Relaxed structures: amorphous SiO2/HfO2 with an oxide layer of 75% Li and 25% Bi

Each slab has the added oxide between SiO2 below and HfO2 above. Learned potentials melted, quenched and relaxed it. DFT then relaxed only its middle, for up to 12 steps.

A slab (Bi2Hf24Li6O102Si24), relaxed in r2SCAN:
158
Lattice="10.5 0 0 0 10.5 0 0 0 28" pbc="T T F"
O 6.974 1.133 5.202
O 1.548 0.157 5.426
O 4.211 0.313 5.383
O 9.504 0.503 5.392
O 8.792 3.213 5.392
Si 8.408 1.641 5.79
O 10.424 8.464 5.92
O 9.564 5.928 6.04
Si 5.689 0.572 6.052
Si 2.854 0.858 6.098
Si 0.152 10.073 6.085
O 3.076 2.492 6.173
Si 8.686 4.574 6.337
O 7.142 5.053 6.318
O 6.045 9.573 6.547
Si 9.586 7.378 6.817
O 4.683 4.481 6.935
O 8.088 7.968 6.916
O 5.433 1.809 7.089
Si 4.251 2.934 7.235
O 8.391 1.663 7.425
Si 5.97 5.375 7.382
O 5.741 6.997 7.461
Si 6.633 8.383 7.459
O 2.651 0.529 7.708
O 0.215 10.229 7.721
O 0.504 2.255 7.763
O 9.149 4.119 7.831
Si 9.465 2.589 8.227
Si 1.196 0.878 8.342
O 10.138 7.206 8.35
O 3.826 2.789 8.774
O 6.43 4.784 8.818
O 6.766 9.087 8.902
O 9.364 2.253 9.811
O 2.054 4.222 9.877
Si 9.859 6.912 9.885
O 1.112 0.95 9.978
O 5.279 6.844 10.098
Si 3.447 3.444 10.174
O 10.127 5.338 10.228
O 8.334 7.358 10.218
Si 5.856 5.334 10.309
Si 7.462 8.735 10.322
O 4.581 4.428 10.698
O 0.475 7.735 10.75
O 3.817 9.191 10.795
O 8.446 9.912 10.808
Si 10.498 1.778 10.89
Si 0.88 4.576 10.916
Li 4.547 0.412 10.995
O 3.339 2.253 11.24
Si 4.826 8.025 11.159
O 6.306 8.723 11.458
O 0.477 3.164 11.608
O 6.841 5.201 11.596
Li 2.221 9.779 11.712
O 1.517 5.579 12.016
O 9.98 0.884 12.125
Si 0.887 7.069 12.178
Si 8.676 10.431 12.338
O 4.397 7.189 12.478
O 2.074 0.799 12.947
O 4.701 1.008 12.896
Si 3.284 1.836 12.862
O 9.992 6.767 12.894
O 1.915 8.045 12.916
O 7.516 0.806 12.992
Si 7.052 5.39 13.226
O 9.003 9.167 13.328
O 7.5 6.946 13.472
O 8.245 4.412 13.748
Si 3.375 7.623 13.669
O 3.251 3.177 13.796
Si 8.934 7.606 13.797
O 5.739 4.987 14.104
Bi 5.91 10.39 14.188
Li 0.748 1.508 14.282
Li 7.751 2.447 14.252
O 3.805 8.964 14.385
O 3.079 6.242 14.468
Li 2.449 10.211 14.557
Bi 10.051 4.577 14.93
Hf 4.119 4.544 14.999
O 9.571 2.507 15.172
O 9.478 7.268 15.221
O 6.235 1.597 15.317
O 2.042 1.171 15.577
O 3.765 5.422 16.784
O 4.124 2.856 16.907
O 0.619 5.891 16.923
O 7.964 5.886 16.902
O 0.738 3.352 17.026
O 7.763 8.508 17.015
O 7.637 3.333 17.057
O 4.095 8.096 17.105
O 0.847 8.416 17.059
Hf 9.419 2.198 17.224
Hf 2.228 1.875 17.321
Hf 6.122 1.979 17.284
Hf 2.436 6.998 17.336
Hf 9.401 7.246 17.289
Li 6.171 7.086 17.391
O 0.311 0.867 17.812
O 8.004 0.89 17.76
O 5.626 0.148 17.948
O 2.71 0.234 18.387
Hf 7.523 9.616 18.549
Hf 4.19 4.42 18.581
Hf 0.67 4.646 18.646
Hf 7.667 4.732 18.559
O 5.85 5.564 18.584
Hf 4.232 9.36 18.584
Hf 0.872 9.635 18.606
O 2.441 5.704 18.874
O 9.484 5.855 18.915
O 9.465 3.245 19.005
O 9.461 8.702 18.981
O 5.861 3.042 19.056
O 2.428 3.162 19.078
O 2.425 8.288 19.097
O 5.978 8.388 19.141
O 0.699 4.322 20.736
O 4.191 4.322 20.733
O 7.702 4.32 20.736
O 0.697 9.57 20.729
O 4.195 9.569 20.728
O 7.703 9.569 20.73
O 0.695 1.793 20.931
O 4.193 1.793 20.928
O 7.699 1.792 20.925
O 0.694 7.041 20.929
O 4.197 7.042 20.929
O 7.695 7.04 20.925
Hf 2.445 2.909 21.22
Hf 5.946 2.906 21.212
Hf 9.447 2.91 21.218
Hf 2.445 8.156 21.21
Hf 5.947 8.156 21.213
Hf 9.446 8.158 21.211
Hf 0.695 0.318 22.316
Hf 4.194 0.317 22.315
Hf 7.698 0.321 22.315
Hf 0.695 5.571 22.322
Hf 4.194 5.57 22.32
Hf 7.695 5.572 22.319
O 2.444 1.464 22.746
O 5.946 1.465 22.738
O 9.445 1.467 22.745
O 2.447 4.274 22.696
O 5.942 4.275 22.684
O 9.45 4.276 22.695
O 2.444 6.718 22.743
O 5.947 6.718 22.746
O 9.442 6.719 22.743
O 2.448 9.521 22.685
O 5.947 9.524 22.684
O 9.449 9.524 22.686

A slab (Bi2Hf24Li6O102Si24), relaxed in r2SCAN:
158
Lattice="10.5 0 0 0 10.5 0 0 0 28" pbc="T T F"
O 3.003 5.303 5.19
O 2.218 7.992 5.223
O 0.328 6.162 5.423
O 0.389 10.054 5.46
O 3.948 2.685 5.744
Si 1.937 6.441 5.728
O 3.007 0.001 5.753
O 8.006 0.011 5.881
O 9.13 8.247 5.949
Si 4.059 4.326 6.036
O 5.602 4.932 5.97
Si 1.809 9.397 5.986
O 8.254 5.712 6.188
Si 9.46 9.825 6.244
Si 9.542 6.713 6.301
Si 3.913 1.186 6.463
O 5.473 0.71 6.619
Si 6.841 5.403 6.967
Si 6.946 0.243 7.125
O 2.064 6.485 7.353
O 3.537 4.511 7.517
O 1.465 8.93 7.548
O 9.767 10.467 7.734
O 6.519 6.773 7.791
O 10.076 6.903 7.828
O 3.166 1.264 7.908
O 7.048 4.171 8.023
O 6.835 9.361 7.995
O 7.665 1.368 8.076
Si 1.074 7.456 8.189
Si 9.141 1.09 8.75
Si 6.793 7.977 8.85
O 10.055 2.446 8.986
Si 2.883 4.42 8.999
O 1.205 4.637 8.986
Si 3.434 1.482 9.532
Si 7.408 4.388 9.598
O 9.036 4.805 9.589
Si 10.415 3.884 9.656
O 8.192 8.091 9.667
O 2.89 2.997 9.75
O 3.869 5.393 9.831
O 1.393 7.524 9.753
O 5.585 7.798 9.911
O 5.031 1.636 9.982
O 8.882 0.297 10.146
O 6.466 5.52 10.2
O 2.738 0.367 10.4
O 7.253 3 10.43
Li 9.499 6.815 10.387
Si 4.976 6.379 10.594
Li 1.223 9.834 10.602
Si 8.658 9.289 10.724
Si 5.979 2.26 11.137
O 3.671 7.337 11.241
O 10.02 8.704 11.216
O 0.216 3.777 11.251
Si 2.074 7.434 11.276
Li 3.533 9.772 11.754
O 1.301 6.137 11.892
O 7.547 9.261 11.906
O 6.503 1.087 12.112
O 5.285 3.323 12.146
O 1.915 8.772 12.128
Si 0.229 5.008 12.309
O 9.27 5.718 12.306
O 5.281 5.972 12.252
Li 0.27 8.966 12.783
Si 6.527 10.142 12.821
Si 4.813 4.602 12.996
O 5.098 9.414 13.03
O 3.186 4.501 13.086
Li 4.477 7.635 13.087
Bi 8.239 6.853 13.729
O 0.613 4.359 13.758
Si 2.16 4.007 14.228
O 10.003 7.96 14.194
O 2.243 2.404 14.358
O 7.041 10.155 14.373
O 5.338 4.775 14.521
O 1.421 10.398 14.804
O 4.002 0.463 15.024
Si 2.517 1.044 15.199
O 8.4 5.413 15.221
O 4.835 7.652 15.233
Li 9.589 3.501 15.429
Hf 5.35 9.58 15.361
O 2.405 4.869 15.573
Hf 0.553 8.817 15.595
Hf 4.973 5.832 16.155
O 1.976 7.802 16.514
O 2.374 1.473 16.758
O 9.628 1.932 16.83
O 6.747 1.646 16.936
O 10.22 4.531 16.947
O 9.903 9.707 16.894
O 10.071 7.121 17
O 6.67 9.45 16.966
Hf 1.32 5.795 17.079
O 6.637 6.653 17.057
Hf 8.502 5.739 17.196
Hf 8.275 0.453 17.39
O 5.414 4.215 17.411
O 3.408 6.095 17.542
O 3.964 9.654 17.707
O 8.155 4.121 18.327
Hf 2.823 0.679 18.442
Hf 6.518 2.842 18.4
Hf 10.142 2.985 18.391
O 1.595 4.231 18.416
Hf 3.023 8.047 18.404
Hf 6.702 8.167 18.516
Hf 10.147 8.503 18.616
O 1.514 9.529 18.709
Bi 3.61 4.271 18.917
O 8.35 9.509 18.882
O 4.59 1.851 19.033
O 1.24 6.953 19.013
O 8.369 6.996 18.984
O 1.167 1.714 19.13
O 8.325 1.699 19.061
O 4.875 7.38 19.112
O 3.022 3.026 20.717
O 6.519 3.027 20.713
O 10.02 3.028 20.714
O 3.022 8.274 20.7
O 6.525 8.277 20.699
O 10.028 8.274 20.697
O 3.023 0.499 20.904
O 6.522 0.501 20.908
O 10.025 0.5 20.902
O 3.025 5.744 20.9
O 6.523 5.747 20.892
O 10.024 5.746 20.897
Hf 1.273 1.615 21.196
Hf 4.772 1.616 21.2
Hf 8.274 1.616 21.197
Hf 1.275 6.861 21.18
Hf 4.774 6.863 21.179
Hf 8.274 6.865 21.178
Hf 3.024 4.279 22.298
Hf 6.523 4.282 22.293
Hf 10.022 4.28 22.296
Hf 3.023 9.522 22.288
Hf 6.524 9.525 22.289
Hf 10.025 9.523 22.285
O 1.273 0.168 22.717
O 4.77 0.171 22.723
O 8.276 0.172 22.718
O 1.269 2.981 22.67
O 4.775 2.984 22.674
O 8.271 2.986 22.669
O 1.274 5.424 22.714
O 4.775 5.428 22.714
O 8.27 5.43 22.712
O 1.273 8.225 22.656
O 4.777 8.231 22.651
O 8.276 8.232 22.651

A slab (Bi2Hf24Li6O102Si24), relaxed in r2SCAN:
158
Lattice="10.5 0 0 0 10.5 0 0 0 28" pbc="T T F"
O 2.867 2.865 5.324
O 5.545 3.432 5.291
O 0.218 3.483 5.286
O 0.972 0.906 5.422
O 7.656 1.917 5.359
O 0.403 8.743 5.479
O 8.999 10.304 5.479
O 10.279 6.094 5.597
O 8.203 4.44 5.695
Si 1.363 2.436 5.813
Si 7.058 3.302 5.907
Si 9.795 4.607 6.046
O 2.228 7.192 6.009
Si 0.024 10.211 6.001
Si 7.805 0.562 6.224
Si 4.264 2.882 6.17
Si 0.621 7.326 6.22
O 6.435 10.212 6.22
O 4.045 9.175 6.469
O 4.459 1.349 6.699
Si 3.308 7.849 7.018
Si 5.028 10.358 7.002
O 4.31 6.599 7.308
O 1.403 2.57 7.434
O 4.238 3.925 7.428
O 6.815 3.069 7.478
O 0.079 10.281 7.638
O 10.083 4.404 7.658
O 8.265 0.832 7.769
O 2.075 5.135 7.839
O 0.199 7.421 7.804
Si 3.682 5.298 8.061
Si 1.043 3.939 8.234
O 2.537 8.238 8.407
O 5.268 10.115 8.582
Si 9.358 0.05 8.69
Si 6.707 2.872 9.047
Si 1.069 7.938 9.097
O 8.633 9.123 9.128
O 5.329 2.24 9.495
O 4.016 5.579 9.618
O 0.915 3.557 9.774
O 1.074 6.565 10.014
O 0.786 9.213 9.99
O 7.712 3.359 10.105
Si 5.324 9.66 10.146
O 9.189 0.645 10.225
O 4.921 8.11 10.338
Si 8.381 9.669 10.649
Li 2.188 10.216 10.567
O 6.787 9.944 10.812
O 4.292 0.259 10.87
O 3.102 2.593 10.857
Si 4.449 6.597 10.878
Si 4.598 1.929 10.985
Li 8.987 2.328 11.09
Si 1.709 3.338 11.162
Si 1.55 6.375 11.536
Li 6.522 4.138 11.742
O 3.045 7.002 11.692
O 5.453 5.777 11.766
O 1.753 4.776 11.909
O 9.045 8.922 11.861
O 0.789 2.31 11.982
O 5.451 2.512 12.153
O 0.475 7.071 12.528
O 9.044 1.639 12.995
O 8.358 6.758 12.97
Si 9.563 7.851 12.995
Si 0.212 1.657 13.364
O 8.091 4.162 13.388
O 1.026 0.387 13.785
Si 8.722 2.835 14.11
Bi 4.469 4.717 14.111
Si 7.905 5.685 14.111
O 9.927 8.625 14.342
O 10.396 2.94 14.422
Bi 1.745 8.8 14.477
O 6.375 5.842 14.599
Li 4.094 1.156 14.921
O 3.558 6.313 15.108
O 3.634 2.966 15.159
O 3.373 9.937 15.178
O 8.964 5.854 15.29
O 7.95 2.409 15.417
Li 0.59 4.427 15.545
Li 5.66 7.433 15.454
O 2.03 8.141 16.727
O 4.664 1.048 16.948
O 2.078 4.566 16.884
O 7.377 7.978 16.853
O 2.087 1.098 16.987
O 4.635 8.037 17.012
O 9.611 0.941 17.074
O 9.974 4.406 17.075
O 4.648 4.613 17.055
O 9.906 7.99 17.086
Hf 3.305 2.85 17.159
O 7.443 4.56 17.158
Hf 3.353 6.281 17.155
Hf 3.298 9.855 17.203
Hf 8.626 2.884 17.299
Hf 8.589 6.268 17.282
Hf 8.735 9.599 17.294
O 7.071 9.984 18.351
Hf 0.707 1.081 18.506
O 7.078 2.542 18.512
Hf 5.968 4.579 18.543
Hf 0.775 8.023 18.547
Hf 5.973 8.044 18.498
Hf 5.762 1.045 18.605
Hf 0.795 4.551 18.574
O 1.84 2.812 18.747
O 1.903 6.347 18.666
O 1.808 9.787 18.707
O 7.098 6.36 18.782
O 9.826 2.745 19.018
O 4.552 2.805 18.967
O 9.848 6.241 18.982
O 4.593 6.314 18.96
O 9.766 9.698 19.002
O 4.557 9.781 18.984
O 0.466 1.03 20.662
O 5.715 1.029 20.66
O 0.467 4.531 20.663
O 5.717 4.531 20.663
O 0.467 8.029 20.662
O 5.717 8.029 20.663
O 3.188 1.028 20.857
O 8.438 1.027 20.856
O 3.188 4.526 20.857
O 8.439 4.527 20.858
O 3.189 8.025 20.858
O 8.438 8.027 20.858
Hf 4.302 2.776 21.145
Hf 9.554 2.776 21.146
Hf 4.303 6.277 21.147
Hf 9.553 6.278 21.146
Hf 4.301 9.777 21.145
Hf 9.552 9.777 21.145
Hf 1.716 1.026 22.246
Hf 6.965 1.025 22.246
Hf 1.716 4.525 22.248
Hf 6.967 4.525 22.247
Hf 1.717 8.024 22.247
Hf 6.966 8.025 22.246
O 0.42 2.779 22.62
O 5.671 2.779 22.618
O 0.42 6.281 22.622
O 5.67 6.279 22.621
O 0.421 9.779 22.619
O 5.67 9.78 22.618
O 2.862 2.775 22.671
O 8.112 2.775 22.67
O 2.861 6.273 22.67
O 8.111 6.275 22.67
O 2.862 9.775 22.668
O 8.112 9.775 22.668

A slab (Bi2Hf24Li6O102Si24), relaxed in r2SCAN:
158
Lattice="10.5 0 0 0 10.5 0 0 0 28" pbc="T T F"
O 1.528 5.65 5.263
O 10.086 7.745 5.362
O 4.692 8.739 5.404
O 2.846 0.21 5.511
O 0.362 1.265 5.538
O 2.357 2.89 5.464
O 7.409 8.107 5.45
O 3.949 4.829 5.888
Si 0.961 7.053 5.944
O 2.122 8.178 5.882
O 8.904 10.155 5.932
Si 1.901 1.433 6.026
Si 2.369 4.428 6.018
Si 8.849 8.543 6.083
Si 3.306 9.261 6.11
O 8.444 2.309 6.163
O 6.804 4.389 6.176
Si 5.981 8.136 6.214
Si 9.491 1.085 6.383
Si 5.364 5.053 6.657
O 5.612 6.641 6.697
Si 8.04 3.655 6.987
O 9.398 4.539 7.239
O 1.598 4.3 7.473
O 0.579 6.617 7.461
O 6.166 9.104 7.522
O 1.927 1.31 7.659
O 8.875 8.168 7.657
O 3.611 9.394 7.71
O 9.86 1.13 7.971
Si 0.256 5.11 7.977
O 5.057 4.369 8.088
O 7.438 3.297 8.464
Li 3.538 3.184 8.6
Si 4.966 9.235 8.601
Si 0.757 1.27 8.775
Si 9.404 9.104 9.145
Si 5.967 3.473 9.167
O 0.347 10.011 9.24
O 5.548 0.038 9.373
O 4.919 2.346 9.44
O 0.328 4.904 9.567
O 8.153 10.054 9.658
O 4.885 8.096 9.759
O 0.752 2.284 9.952
O 2.828 3.845 10.128
O 9.496 7.846 10.236
Si 1.283 3.779 10.335
Si 6.808 0.162 10.408
O 6.347 4.154 10.605
Li 4.006 2.514 11.045
O 7.016 7.147 10.956
O 7.069 1.616 11.119
Si 5.729 8.136 11.197
Si 8.534 7.334 11.479
Li 0.493 6.052 11.573
O 6.304 9.611 11.553
Si 6.563 3.055 11.822
O 0.895 4.094 11.842
Bi 3.783 5.731 11.991
O 9.136 5.896 12.052
O 1.983 6.916 12.341
O 4.793 7.594 12.37
O 5.157 2.877 12.592
O 8.526 8.436 12.649
O 7.747 3.721 12.742
O 0.749 1.616 12.844
Si 0.943 3.198 13.249
Si 8.829 4.834 13.344
O 1.764 9.469 13.256
Si 1.637 7.868 13.632
Si 0.933 0.289 13.834
O 10.086 3.907 13.844
O 2.365 3.492 13.89
O 4.419 5.337 13.865
O 0.064 7.603 13.964
Si 9.346 8.677 14.041
O 9.906 10.201 14.018
Li 4.3 7.255 14.39
O 8.313 5.66 14.6
Hf 4.337 3.369 14.675
Li 6.374 5.782 14.738
O 2.418 7.32 14.925
O 1.704 0.889 15.075
O 5.475 1.595 15.097
Bi 7.484 2.385 15.269
O 6.139 4.023 15.266
O 8.46 8.295 15.308
Li 6.632 8.948 15.444
O 5.65 7.379 15.571
O 3.563 2.677 16.505
Hf 8.857 6.662 16.55
O 3.58 5.249 16.672
O 10.441 5.299 16.678
Hf 1.77 6.445 16.762
O 6.598 10.307 16.756
O 10.489 2.572 16.869
O 0.036 10.387 16.929
Hf 1.488 1.206 17.034
O 3.491 0.103 17.082
Hf 5.148 1.3 17.153
O 7.106 5.724 17.221
O 0.266 7.692 17.169
O 7.228 2.491 17.3
Hf 5.076 6.652 17.262
O 3.126 7.658 17.588
O 8.427 8.046 18.009
Hf 0.124 3.925 18.236
Hf 3.458 3.895 18.272
Hf 10.28 9.247 18.403
O 1.854 2.707 18.539
O 5.132 2.831 18.544
Hf 6.878 4.092 18.47
O 5.415 8.18 18.481
Hf 7.037 9.453 18.462
O 1.749 5.296 18.637
Hf 3.598 9.318 18.57
O 5.248 0.133 18.939
O 8.798 4.558 18.907
O 5.154 5.279 18.872
O 1.69 10.141 18.892
O 8.722 10.457 18.96
O 3.477 1.748 20.521
O 10.476 1.75 20.519
O 6.98 1.751 20.52
O 3.478 6.999 20.516
O 6.978 7.001 20.518
O 10.479 6.998 20.519
O 3.48 4.472 20.716
O 6.98 4.473 20.714
O 10.482 4.472 20.715
O 3.481 9.722 20.716
O 6.98 9.724 20.715
O 10.484 9.723 20.717
Hf 1.733 0.337 21.006
Hf 5.23 0.337 21.005
Hf 8.732 0.337 21.003
Hf 1.731 5.587 21.003
Hf 5.23 5.587 21.002
Hf 8.731 5.587 21.001
Hf 3.481 3.002 22.105
Hf 6.981 3.002 22.104
Hf 10.481 3 22.104
Hf 3.48 8.249 22.103
Hf 6.979 8.251 22.103
Hf 10.482 8.25 22.103
O 1.728 1.709 22.476
O 5.23 1.709 22.476
O 8.731 1.705 22.476
O 1.731 4.15 22.533
O 5.231 4.149 22.53
O 8.731 4.146 22.526
O 1.732 6.958 22.473
O 5.229 6.957 22.473
O 8.729 6.955 22.473
O 1.731 9.399 22.535
O 5.23 9.398 22.531
O 8.731 9.395 22.526

A slab (Bi2Hf24Li6O102Si24), relaxed in r2SCAN:
158
Lattice="10.5 0 0 0 10.5 0 0 0 28" pbc="T T F"
O 2.196 9.582 5.232
O 3.457 1.497 5.371
O 4.907 9.695 5.391
O 2.229 6.995 5.517
O 3.56 4.339 5.614
O 10.252 8.343 5.748
Si 3.481 10.419 5.802
Si 1.383 8.343 5.951
O 7.583 8.795 6.002
Si 3.714 2.834 6.301
Si 2.72 5.62 6.281
O 10.402 2.577 6.512
Si 6.082 9.27 6.467
O 9.355 0.16 6.587
O 1.267 4.969 6.602
Si 9.071 9.065 6.658
O 5.261 2.635 6.822
O 6.335 0.138 7.282
Si 0.986 3.529 7.276
O 5.471 8.047 7.331
Si 9.438 1.567 7.368
O 2.467 2.821 7.398
O 3.37 10.364 7.443
O 7.912 2.169 7.521
O 3.667 6.087 7.527
Si 6.341 1.71 7.638
O 1.453 8.596 7.557
O 9.073 8.654 8.247
Si 4.519 7.212 8.34
Si 2.511 9.425 8.461
O 0.241 3.894 8.649
O 10.253 1.353 8.762
O 9.43 6.233 8.988
O 3.45 8.221 9.051
O 5.983 1.872 9.256
O 5.366 6.563 9.524
Si 9.03 7.682 9.509
Si 0.056 5.192 9.646
O 1.936 10.049 9.791
O 1.471 5.876 9.889
Li 1.426 7.643 9.897
O 7.576 7.934 10.114
Si 9.724 1.371 10.299
Li 2.026 1.353 10.384
O 8.278 2.036 10.445
O 10.187 8.013 10.622
Si 6.689 2.136 10.712
Si 6.178 7.361 10.708
O 9.653 10.418 10.912
O 9.885 4.602 11.028
O 0.367 2.172 11.106
Li 2.698 5.293 11.159
O 6.414 3.586 11.338
O 5.441 8.616 11.344
O 3.264 1.073 11.721
O 6.615 6.205 11.726
Si 10.053 9.143 11.818
O 6.239 1.048 11.87
Bi 3.3 9.572 11.869
Si 0.136 3.549 12.016
Li 7.029 9.479 12.007
O 1.659 4.065 12.168
O 4.35 4.875 12.218
Si 5.962 4.84 12.262
O 0.982 9.203 12.607
O 8.771 8.88 12.711
Bi 3.254 3.101 13.158
O 9.887 3.143 13.366
Si 6.238 0.975 13.548
O 6.576 4.788 13.791
O 6.67 9.969 13.857
O 7.263 2.084 14.062
O 9.953 0.331 14.185
O 4.808 1.269 14.269
O 8.336 6.932 14.44
O 3.245 9.665 14.362
O 2.876 4.582 14.617
Hf 8.378 9.199 14.729
Hf 1.127 9.804 14.657
O 2.136 1.329 14.797
Hf 9.061 1.98 14.788
Si 7.057 6.006 14.764
Li 4.127 6.185 14.895
O 0.151 5.561 15.031
O 5.847 7.032 15.024
Si 3.569 0.602 15.142
O 10.221 8.463 15.231
Si 1.716 5.396 15.388
O 2.396 6.908 15.362
O 8.34 0.255 16.105
Hf 9.591 6.771 16.198
O 7.514 5.439 16.285
O 9.399 2.868 16.523
O 1.593 9.537 16.613
O 3.87 0.85 16.718
O 7.878 8.307 16.66
O 1.66 4.547 16.811
O 4.375 6.167 16.923
O 4.527 8.803 16.928
Li 2.468 2.666 17.126
Hf 6.018 7.465 17.086
Hf 2.745 7.708 17.216
O 0.809 7.09 17.38
O 1.063 1.646 17.714
Si 10.082 2.297 17.871
O 6.368 0.797 18.139
O 9.421 5.881 18.085
Hf 7.964 10.095 18.059
Hf 7.714 4.843 18.33
Hf 4.727 10.306 18.297
Hf 0.832 10.188 18.378
O 9.399 0.994 18.532
Hf 4.367 4.933 18.509
Hf 0.969 5.376 18.478
O 6.338 6.201 18.621
O 6.099 3.681 18.791
O 2.765 6.359 18.811
O 6.255 8.861 18.762
O 9.75 9.024 18.767
O 2.682 9.215 18.84
O 9.916 3.583 18.863
O 2.869 3.667 18.862
O 0.986 4.886 20.5
O 4.485 4.885 20.502
O 7.987 4.887 20.501
O 0.986 10.134 20.482
O 4.482 10.133 20.482
O 7.984 10.134 20.484
O 0.987 2.363 20.691
O 4.49 2.36 20.691
O 7.989 2.362 20.692
O 0.986 7.608 20.683
O 4.487 7.608 20.685
O 7.987 7.608 20.684
Hf 2.739 3.477 20.987
Hf 6.238 3.477 20.988
Hf 9.738 3.478 20.987
Hf 2.737 8.725 20.967
Hf 6.237 8.725 20.967
Hf 9.737 8.724 20.967
Hf 0.988 0.888 22.07
Hf 4.488 0.886 22.07
Hf 7.989 0.888 22.071
Hf 0.987 6.144 22.08
Hf 4.486 6.145 22.081
Hf 7.986 6.144 22.081
O 2.738 10.1 22.435
O 6.236 10.099 22.434
O 9.74 10.097 22.435
O 2.738 2.038 22.506
O 6.24 2.037 22.509
O 9.738 2.037 22.509
O 2.735 4.852 22.456
O 6.237 4.853 22.455
O 9.735 4.852 22.456
O 2.736 7.294 22.5
O 6.237 7.295 22.502
O 9.736 7.294 22.502

A slab (Bi2Hf24Li6O102Si24), relaxed in r2SCAN:
158
Lattice="10.5 0 0 0 10.5 0 0 0 28" pbc="T T F"
O 2.8 1.732 5.165
O 3.78 4.45 5.258
O 2.109 9.531 5.398
O 5.702 6.305 5.513
O 2.849 6.98 5.59
Si 3.501 2.99 5.948
Si 4.111 5.93 5.909
O 8.087 7.658 5.984
Si 2.239 0.499 6.096
Si 1.842 8.138 6.239
O 0.204 7.961 6.296
O 4.866 2.257 6.438
O 8.111 5.045 6.386
Si 7.133 6.383 6.386
O 0.777 1.049 6.523
O 9.102 10.183 6.501
O 8.94 2.442 6.811
Si 9.228 8.556 6.753
Si 9.775 1.052 7.11
O 2.535 3.349 7.212
O 3.264 0.193 7.377
Si 8.142 3.76 7.411
O 4.159 5.885 7.533
O 6.579 3.515 7.689
O 2.259 8.384 7.808
Si 5.511 2.351 7.912
O 6.653 6.576 7.928
O 4.837 8.443 7.942
O 8.918 8.432 8.344
Si 3.508 9.333 8.271
Si 5.133 6.892 8.376
O 6.283 1.079 8.558
O 9.939 0.973 8.73
Si 2.794 3.078 8.781
O 8.663 4.085 8.922
O 4.367 2.756 8.981
O 1.865 1.89 9.302
O 2.361 4.447 9.463
Li 0.888 8.313 9.579
O 3.469 9.641 9.834
Si 0.424 1.507 9.899
O 4.875 6.395 9.883
Si 8.388 8.689 9.887
O 7.587 10.066 10.041
Si 6.619 0.844 10.132
O 1.923 7.085 10.191
Si 9.481 4.157 10.363
Si 1.855 5.575 10.505
O 10.187 2.715 10.646
O 7.444 7.595 10.65
O 0.23 5.168 10.708
O 9.792 8.757 10.707
O 7.318 2.121 10.789
O 0.772 0.304 10.894
O 5.264 0.62 10.992
O 5.565 4.032 11.12
Si 4.73 5.413 11.178
Si 4.262 9.878 11.239
O 8.269 4.446 11.398
O 5.25 8.679 11.645
Si 6.991 3.428 11.724
O 3.151 5.311 11.661
Si 10.258 9.913 11.798
Si 6.448 7.663 11.964
O 5.673 6.231 12.25
O 3.167 10.111 12.388
O 9.144 0.209 12.541
O 0.701 9.156 12.912
O 7.011 3.168 13.286
O 7.182 7.781 13.393
Si 2.24 9.281 13.463
Li 7.853 1.195 13.644
Li 2.842 6.024 13.72
O 2.828 7.897 13.9
O 2.559 2.43 14.152
Li 9.839 9.966 14.22
Bi 6.974 5.662 14.297
Bi 0.644 3.311 14.546
O 2.06 10.409 14.717
O 4.68 0.575 14.911
Si 3.193 1.165 14.912
O 1.545 5.085 14.874
Li 7.325 8.886 14.906
O 5.065 5.714 14.958
O 8.347 10.443 15.026
Li 3.794 7.827 15.392
O 7.295 6.72 16.35
O 2.994 1.421 16.541
O 10.426 1.3 16.599
O 10.293 3.938 16.607
O 3.261 6.592 16.696
O 6.636 9.261 16.667
O 10.388 9.26 16.748
O 6.826 1.318 16.782
O 3.31 4.061 16.823
O 6.839 4.201 16.794
O 10.296 6.479 16.78
O 3.352 9.315 16.81
Hf 5.149 0.118 16.926
Hf 8.594 0.151 16.913
Hf 4.943 5.262 16.948
Hf 1.586 5.406 16.993
Hf 1.504 10.492 17.1
Hf 8.629 5.388 17.206
Hf 6.801 2.71 18.238
Hf 6.85 7.98 18.208
Hf 10.34 2.629 18.258
Hf 3.261 2.699 18.301
O 5.184 6.787 18.27
Hf 3.363 7.94 18.291
Hf 10.321 7.92 18.272
O 4.943 1.556 18.36
O 8.612 1.612 18.452
O 1.585 6.828 18.506
O 1.557 1.481 18.561
O 8.533 6.775 18.621
O 8.532 9.316 18.621
O 5.055 4.047 18.716
O 1.498 4.086 18.661
O 8.616 4.072 18.732
O 1.566 9.305 18.737
O 5.107 9.311 18.724
O 3.314 2.919 20.381
O 6.814 2.917 20.383
O 10.314 2.919 20.385
O 3.315 8.167 20.382
O 6.814 8.168 20.383
O 10.313 8.169 20.381
O 3.315 0.194 20.577
O 6.815 0.195 20.579
O 10.314 0.196 20.578
O 3.315 5.445 20.579
O 6.816 5.444 20.579
O 10.316 5.447 20.575
Hf 1.564 4.333 20.867
Hf 5.064 4.333 20.867
Hf 8.565 4.332 20.866
Hf 1.563 9.583 20.864
Hf 5.065 9.582 20.866
Hf 8.563 9.584 20.866
Hf 3.315 1.668 21.965
Hf 6.814 1.67 21.967
Hf 10.315 1.669 21.967
Hf 3.315 6.919 21.966
Hf 6.816 6.917 21.966
Hf 10.315 6.918 21.965
O 1.568 2.963 22.339
O 5.061 2.963 22.34
O 8.561 2.965 22.341
O 1.563 8.213 22.337
O 5.064 8.213 22.339
O 8.563 8.213 22.339
O 1.564 0.522 22.389
O 5.064 0.522 22.391
O 8.565 0.524 22.391
O 1.563 5.772 22.391
O 5.065 5.772 22.391
O 8.567 5.772 22.391
